Relaxed surfaces of SBaLaSnOY (P4/mmm)

Miller indices refer to the conventional cell with roughly a = 4.6 Å, c = 31.0 Å. A slab's termination, or an adsorbate's site, needn't be the most stable one. Unless it was free, the lattice is the bulk crystal's, which may come from another functional.

A (001) slab with La3Sn3Y3O3 beyond the crystal's formula (Ba5La8O8S5Sn8Y8), relaxed in r2SCAN+rVV10:
42
Lattice="4.5594 0 0 0 4.5594 0 0 0 65.2609" pbc="T T F"
La 2.28 2.28 7.99
Sn 0 0 8.369
O 2.28 2.28 10.354
Y 2.28 0 10.985
Y 0 2.28 10.985
O 0 0 11.591
Sn 2.28 2.28 13.556
La 0 0 14.045
S 0 0 17.123
Ba 2.28 2.28 17.132
La 0 0 20.222
Sn 2.28 2.28 20.7
O 0 0 22.673
Y 2.28 0 23.287
Y 0 2.28 23.287
O 2.28 2.28 23.895
Sn 0 0 25.871
La 2.28 2.28 26.354
S 2.28 2.28 29.41
Ba 0 0 29.465
S 0 0 32.63
Ba 2.28 2.28 32.63
Ba 0 0 35.796
S 2.28 2.28 35.851
La 2.28 2.28 38.907
Sn 0 0 39.39
O 2.28 2.28 41.366
Y 2.28 0 41.974
Y 0 2.28 41.974
O 0 0 42.588
Sn 2.28 2.28 44.561
La 0 0 45.039
S 0 0 48.138
Ba 2.28 2.28 48.129
La 0 0 51.216
Sn 2.28 2.28 51.705
O 0 0 53.67
Y 2.28 0 54.276
Y 0 2.28 54.276
O 2.28 2.28 54.907
Sn 0 0 56.892
La 2.28 2.28 57.271

A (001) slab with LaSnY3O3 beyond the crystal's formula (Ba5La6O8S5Sn6Y8), relaxed in r2SCAN+rVV10:
38
Lattice="4.5594 0 0 0 4.5594 0 0 0 60.3441" pbc="T T F"
O 2.28 2.28 7.958
O 0 0 8.527
Y 2.28 0 8.615
Y 0 2.28 8.615
Sn 2.28 2.28 11.046
La 0 0 11.741
S 0 0 14.622
Ba 2.28 2.28 14.704
La 0 0 17.777
Sn 2.28 2.28 18.231
O 0 0 20.214
Y 2.28 0 20.832
Y 0 2.28 20.832
O 2.28 2.28 21.429
Sn 0 0 23.41
La 2.28 2.28 23.896
S 2.28 2.28 26.949
Ba 0 0 27.006
S 0 0 30.172
Ba 2.28 2.28 30.172
Ba 0 0 33.338
S 2.28 2.28 33.395
La 2.28 2.28 36.449
Sn 0 0 36.934
O 2.28 2.28 38.915
Y 2.28 0 39.512
Y 0 2.28 39.512
O 0 0 40.13
Sn 2.28 2.28 42.113
La 0 0 42.567
Ba 2.28 2.28 45.64
S 0 0 45.722
La 0 0 48.603
Sn 2.28 2.28 49.298
Y 2.28 0 51.729
Y 0 2.28 51.729
O 0 0 51.817
O 2.28 2.28 52.386

A (001) slab with Ba2La6Sn6Y6O6 beyond the crystal's formula (Ba12La16O16S10Sn16Y16), relaxed in r2SCAN+rVV10:
86
Lattice="4.5594 0 0 0 9.1188 0 0 0 71.4886" pbc="T T F"
Ba 0 0 8.002
La 2.28 2.306 11.12
La 2.28 6.813 11.12
Sn 0 0 11.434
Sn 0 4.559 11.489
O 2.28 2.27 13.472
O 2.28 6.848 13.472
Y 2.28 0 14.124
Y 0 2.281 14.121
Y 2.28 4.559 14.117
Y 0 6.838 14.121
O 0 0 14.676
O 0 4.559 14.675
Sn 2.28 2.28 16.66
Sn 2.28 6.838 16.66
La 0 0 17.169
La 0 4.559 17.171
S 0 0 20.222
Ba 2.28 2.28 20.248
S 0 4.559 20.221
Ba 2.28 6.839 20.248
La 0 0 23.338
La 0 4.559 23.338
Sn 2.28 2.28 23.81
Sn 2.28 6.839 23.81
O 0 0 25.784
O 0 4.559 25.785
Y 2.28 0 26.401
Y 0 2.28 26.401
Y 2.28 4.559 26.401
Y 0 6.839 26.401
O 2.28 2.28 27.005
O 2.28 6.839 27.005
Sn 0 0 28.983
Sn 0 4.559 28.983
La 2.28 2.28 29.466
La 2.28 6.839 29.466
S 2.28 2.28 32.523
S 2.28 6.839 32.523
Ba 0 0 32.578
Ba 0 4.559 32.578
S 0 0 35.744
Ba 2.28 2.28 35.744
S 0 4.559 35.744
Ba 2.28 6.839 35.744
Ba 0 0 38.91
Ba 0 4.559 38.911
S 2.28 2.28 38.966
S 2.28 6.839 38.966
La 2.28 2.28 42.022
La 2.28 6.839 42.022
Sn 0 0 42.506
Sn 0 4.559 42.506
O 2.28 2.28 44.483
O 2.28 6.839 44.483
Y 2.28 0 45.088
Y 0 2.28 45.088
Y 2.28 4.559 45.088
Y 0 6.839 45.088
O 0 0 45.704
O 0 4.559 45.704
Sn 2.28 2.28 47.679
Sn 2.28 6.839 47.679
La 0 0 48.151
La 0 4.559 48.151
Ba 2.28 2.28 51.241
Ba 2.28 6.839 51.241
S 0 0 51.267
S 0 4.559 51.268
La 0 0 54.319
La 0 4.559 54.317
Sn 2.28 2.28 54.828
Sn 2.28 6.838 54.828
O 0 0 56.813
O 0 4.559 56.814
Y 2.28 0 57.365
Y 0 2.281 57.367
Y 2.28 4.559 57.372
Y 0 6.838 57.367
O 2.28 2.27 58.017
O 2.28 6.848 58.017
Sn 0 4.559 60
Sn 0 0 60.054
La 2.28 2.306 60.369
La 2.28 6.813 60.369
Ba 0 0 63.487

A (001) slab with Ba2 beyond the crystal's formula (Ba10La8O8S8Sn8Y8), relaxed in r2SCAN+rVV10:
50
Lattice="4.5594 0 0 0 9.1188 0 0 0 46.8107" pbc="T T F"
Ba 2.28 2.151 7.899
Ba 2.28 6.968 7.899
S 0 0 7.984
La 0 0 11.038
La 0 4.559 11.073
Sn 2.28 2.283 11.438
Sn 2.28 6.836 11.438
O 0 4.559 13.448
O 0 0 13.466
Y 2.28 0 14.084
Y 0 2.274 14.087
Y 2.28 4.559 14.087
Y 0 6.845 14.087
O 2.28 2.279 14.65
O 2.28 6.84 14.65
Sn 0 0 16.648
Sn 0 4.559 16.638
La 2.28 2.279 17.14
La 2.28 6.84 17.14
Ba 0 0 20.245
S 2.28 2.28 20.18
Ba 0 4.559 20.241
S 2.28 6.839 20.18
S 0 0 23.407
Ba 2.28 2.28 23.405
S 0 4.559 23.404
Ba 2.28 6.839 23.405
Ba 0 0 26.569
S 2.28 2.279 26.63
Ba 0 4.559 26.565
S 2.28 6.839 26.63
La 2.28 2.281 29.671
La 2.28 6.838 29.671
Sn 0 0 30.172
Sn 0 4.559 30.163
O 2.28 2.281 32.161
O 2.28 6.838 32.161
Y 2.28 0 32.724
Y 0 2.285 32.724
Y 2.28 4.559 32.726
Y 0 6.834 32.724
O 0 4.559 33.344
O 0 0 33.363
Sn 2.28 2.276 35.373
Sn 2.28 6.843 35.373
La 0 0 35.737
La 0 4.559 35.773
S 0 4.559 38.827
Ba 2.28 2.409 38.912
Ba 2.28 6.71 38.912

A (001) slab with LaSnYO beyond the crystal's formula (Ba7La8O8S7Sn8Y8), relaxed in r2SCAN+rVV10:
46
Lattice="4.5594 0 0 0 4.5594 0 0 0 71.4886" pbc="T T F"
Ba 0 0 7.939
S 2.28 2.28 8.02
La 2.28 2.28 11.01
Sn 0 0 11.489
O 2.28 2.28 13.475
Y 2.28 0 14.079
Y 0 2.28 14.079
O 0 0 14.687
Sn 2.28 2.28 16.665
La 0 0 17.146
S 0 0 20.237
Ba 2.28 2.28 20.238
La 0 0 23.329
Sn 2.28 2.28 23.81
O 0 0 25.783
Y 2.28 0 26.396
Y 0 2.28 26.396
O 2.28 2.28 27.005
Sn 0 0 28.982
La 2.28 2.28 29.464
S 2.28 2.28 32.523
Ba 0 0 32.578
S 0 0 35.744
Ba 2.28 2.28 35.744
Ba 0 0 38.911
S 2.28 2.28 38.966
La 2.28 2.28 42.025
Sn 0 0 42.507
O 2.28 2.28 44.483
Y 2.28 0 45.092
Y 0 2.28 45.092
O 0 0 45.706
Sn 2.28 2.28 47.678
La 0 0 48.16
S 0 0 51.252
Ba 2.28 2.28 51.251
La 0 0 54.343
Sn 2.28 2.28 54.824
O 0 0 56.801
Y 2.28 0 57.409
Y 0 2.28 57.409
O 2.28 2.28 58.013
Sn 0 0 59.999
La 2.28 2.28 60.479
Ba 0 0 63.55
S 2.28 2.28 63.468

A (001) slab with LaSnYO beyond the crystal's formula (Ba7La8O8S7Sn8Y8), relaxed in r2SCAN+rVV10:
46
Lattice="4.5594 0 0 0 4.5594 0 0 0 71.6383" pbc="T T F"
La 0 0 7.983
Sn 2.28 2.28 8.36
O 0 0 10.345
Y 2.28 0 10.978
Y 0 2.28 10.978
O 2.28 2.28 11.581
Sn 0 0 13.548
La 2.28 2.28 14.04
Ba 0 0 17.149
S 2.28 2.28 17.092
S 0 0 20.312
Ba 2.28 2.28 20.316
Ba 0 0 23.481
S 2.28 2.28 23.533
La 2.28 2.28 26.593
Sn 0 0 27.075
O 2.28 2.28 29.051
Y 2.28 0 29.661
Y 0 2.28 29.661
O 0 0 30.274
Sn 2.28 2.28 32.246
La 0 0 32.728
S 0 0 35.819
Ba 2.28 2.28 35.819
La 0 0 38.91
Sn 2.28 2.28 39.392
O 0 0 41.364
Y 2.28 0 41.977
Y 0 2.28 41.977
O 2.28 2.28 42.587
Sn 0 0 44.563
La 2.28 2.28 45.045
S 2.28 2.28 48.105
Ba 0 0 48.157
S 0 0 51.326
Ba 2.28 2.28 51.322
Ba 0 0 54.49
S 2.28 2.28 54.546
La 2.28 2.28 57.599
Sn 0 0 58.09
O 2.28 2.28 60.058
Y 2.28 0 60.66
Y 0 2.28 60.66
O 0 0 61.293
Sn 2.28 2.28 63.279
La 0 0 63.656
